Relaxed structures: P6/mmm ZrB2(0001) on P42/nmc Nb4O5(100)

11 cells of ZrB2(0001) on 3 of Nb4O5(100), with [14-50] along [01-1]; the film is strained by +2.9% and −2.5% in the plane and +0.1% along its normal. The learned potential PET-MAD placed the film on the substrate, for up to three pairs of terminations. DFT then relaxed up to 6 Å on each side of the interface, with the rest of the substrate held and the rest of the film rigid, and the same atoms of each slab alone.

The interface (B88Nb48O60Zr44), relaxed in r2SCAN+rVV10:
240
Lattice="4.8001 6.6448 0 -9.6003 6.6448 0 0 0 40.32" pbc="T T F"
O -8.12 6.622 6.797
O -3.32 6.622 6.797
O 1.48 6.622 6.797
Nb -3.253 4.892 7.753
Nb 1.548 4.892 7.753
Nb -8.05 8.342 7.758
Nb -3.25 8.342 7.758
Nb 1.55 8.342 7.758
Nb -3.253 11.537 7.753
Nb -0.889 3.324 8.845
Nb -5.69 9.969 8.845
Nb -0.889 9.969 8.845
O 0.016 1.414 8.995
O -4.779 5.229 8.997
O 0.021 5.229 8.997
O -4.784 8.059 8.995
O 0.017 8.059 8.995
O -4.779 11.874 8.997
O -2.324 1.943 9.575
O -2.328 4.702 9.571
O 2.473 4.702 9.571
Nb -6.242 6.644 9.637
Nb -1.442 6.644 9.637
Nb 3.358 6.644 9.637
O -7.124 8.588 9.575
O -2.324 8.588 9.575
O -2.328 11.347 9.571
O -0.112 3.321 10.822
O -4.912 9.966 10.822
O -0.112 9.966 10.822
Nb -3.812 5.282 10.936
Nb 0.989 5.282 10.936
Nb -8.612 8.006 10.934
Nb -3.811 8.006 10.934
Nb 0.989 8.006 10.934
Nb -3.812 11.927 10.936
O -2.402 1.902 12.337
O -2.4 4.745 12.339
O 2.4 4.745 12.339
Nb -6.224 6.647 12.272
Nb -1.423 6.647 12.272
Nb 3.377 6.647 12.272
O -7.202 8.547 12.337
O -2.402 8.547 12.337
O -2.4 11.39 12.339
O 0 1.418 12.812
O -4.8 5.227 12.812
O 0 5.227 12.812
O -4.8 8.062 12.812
O 0 8.062 12.812
O -4.8 11.872 12.812
Nb -0.985 3.322 12.871
Nb -5.785 9.967 12.871
Nb -0.985 9.967 12.871
Nb 1.415 1.964 14.229
Nb -3.385 4.681 14.229
Nb 1.415 4.681 14.229
O -7.2 6.645 14.229
O -2.4 6.645 14.229
O 2.4 6.645 14.229
Nb -3.385 8.609 14.229
Nb 1.416 8.609 14.229
Nb -3.385 11.325 14.229
Nb -0.994 3.33 15.52
Nb -5.809 9.955 15.543
Nb -0.964 9.986 15.544
O -0.032 1.429 15.639
O -4.798 8.045 15.625
O -4.825 11.866 15.611
O -4.76 5.183 15.714
O -0.017 5.217 15.66
O 0.006 8.111 15.684
O -2.39 1.872 16.053
O 2.354 4.708 16.148
O -2.391 8.546 16.097
O -2.381 11.422 16.104
O -2.372 4.765 16.184
Nb -6.187 6.642 16.175
Nb 3.346 6.61 16.169
Nb -1.412 6.669 16.207
O -7.233 8.532 16.151
O -4.491 9.96 17.403
Nb 1.11 7.881 17.521
Nb -3.773 8.009 17.54
Nb -3.771 12.003 17.503
Nb 0.901 1.337 17.561
Nb 0.911 5.24 17.588
O -0.246 3.358 17.697
Nb -3.621 5.327 17.741
O -3.747 3.249 18.284
Nb 3.36 6.384 18.811
Nb -6.222 6.7 18.777
Nb -5.865 9.9 18.828
Nb -1.763 2.827 18.855
Nb -1.372 6.889 18.875
O -2.39 8.722 18.869
Nb -0.884 10.113 18.863
O 2.297 4.578 19.031
O -7.362 8.511 19.035
O -2.302 11.523 18.973
O -2.195 4.959 19.307
O -4.76 11.688 19.283
O -4.814 8.163 19.381
O 1.989 7.802 19.477
O -0.287 1.331 19.56
O -4.71 5.301 19.755
O 0.178 5.493 19.88
O -0.383 8.517 20.122
Zr -8.364 8.103 21.188
Zr -1.012 4.027 21.299
Zr 2.021 4.55 21.273
Zr -3.226 6.135 21.274
Zr -4.505 11.655 21.345
Zr -4.069 3.219 21.434
Zr -6.227 5.551 21.391
Zr 2.986 7.592 21.406
Zr -5.329 8.638 21.401
Zr -2.237 9.146 21.355
Zr -0.07 6.897 21.472
B -0.083 0.226 23.047
B 0.777 3.258 23.042
B -7.1 9.307 23.038
B -0.515 2.079 23.054
B -2.274 2.676 23.11
B -2.715 4.465 23.095
B -4.478 5.036 23.109
B 0.349 5.061 23.111
B -1.418 5.676 23.092
B 3.396 5.667 23.077
B -7.976 6.276 23.06
B 1.666 6.263 23.084
B -4.919 6.841 23.076
B -6.669 7.454 23.068
B -1.859 7.467 23.103
B -3.606 8.041 23.075
B 1.216 8.112 23.12
B -4.042 9.878 23.087
B -5.793 10.49 23.071
B -0.995 10.471 23.117
B -2.747 11.062 23.075
B -0.551 8.689 23.164
Zr -8.394 8.083 24.848
Zr -4.028 3.255 24.878
Zr -0.97 3.856 24.865
Zr 2.081 4.455 24.859
Zr -6.227 5.66 24.857
Zr -3.165 6.264 24.872
Zr -0.103 6.87 24.88
Zr 2.963 7.486 24.853
Zr -5.348 8.675 24.853
Zr -2.296 9.276 24.871
Zr -4.472 11.702 24.859
B -0.107 0.221 26.63
B -0.541 2.044 26.631
B -2.289 2.637 26.63
B 0.766 3.241 26.63
B -2.723 4.461 26.631
B -4.471 5.053 26.63
B 0.332 5.065 26.631
B -1.416 5.657 26.63
B 3.387 5.669 26.631
B -7.959 6.273 26.631
B 1.639 6.261 26.63
B -4.905 6.877 26.631
B -6.652 7.469 26.63
B -1.85 7.481 26.631
B -3.598 8.073 26.63
B 1.205 8.085 26.631
B -0.543 8.678 26.63
B -7.086 9.293 26.631
B -4.032 9.897 26.631
B -5.78 10.49 26.63
B -0.977 10.501 26.631
B -2.725 11.094 26.63
Zr -4.033 3.247 28.407
Zr -0.978 3.851 28.407
Zr 2.076 4.455 28.407
Zr -6.215 5.663 28.407
Zr -3.16 6.267 28.407
Zr -0.105 6.871 28.407
Zr 2.949 7.475 28.407
Zr -8.396 8.079 28.407
Zr -5.342 8.683 28.407
Zr -2.287 9.287 28.407
Zr -4.469 11.704 28.407
B -0.108 0.22 30.17
B -0.541 2.043 30.171
B -2.289 2.637 30.17
B 0.765 3.241 30.17
B -2.723 4.459 30.171
B -4.471 5.053 30.17
B 0.332 5.063 30.171
B -1.417 5.657 30.17
B 3.387 5.667 30.171
B -7.959 6.271 30.171
B 1.638 6.261 30.17
B -4.905 6.875 30.171
B -6.653 7.469 30.17
B -1.85 7.479 30.171
B -3.599 8.073 30.17
B 1.205 8.084 30.171
B -0.544 8.677 30.17
B -7.086 9.292 30.171
B -4.032 9.896 30.171
B -5.78 10.489 30.17
B -0.977 10.5 30.171
B -2.726 11.094 30.17
Zr -4.033 3.245 31.957
Zr -0.979 3.849 31.957
Zr 2.076 4.453 31.957
Zr -6.215 5.661 31.957
Zr -3.161 6.265 31.957
Zr -0.106 6.87 31.957
Zr 2.949 7.474 31.957
Zr -8.397 8.078 31.957
Zr -5.343 8.682 31.957
Zr -2.288 9.286 31.957
Zr -4.47 11.702 31.957
B -0.111 0.213 33.589
B -0.536 2.048 33.593
B -2.292 2.63 33.589
B 0.762 3.234 33.589
B -2.718 4.464 33.593
B -4.474 5.046 33.589
B 0.337 5.068 33.593
B -1.42 5.65 33.589
B 3.392 5.672 33.593
B -7.954 6.276 33.593
B 1.635 6.254 33.589
B -4.9 6.88 33.593
B -6.656 7.462 33.589
B -1.845 7.484 33.593
B -3.601 8.066 33.589
B 1.21 8.088 33.593
B -0.547 8.67 33.589
B -7.082 9.296 33.593
B -4.027 9.9 33.593
B -5.783 10.482 33.589
B -0.972 10.505 33.593
B -2.729 11.086 33.589
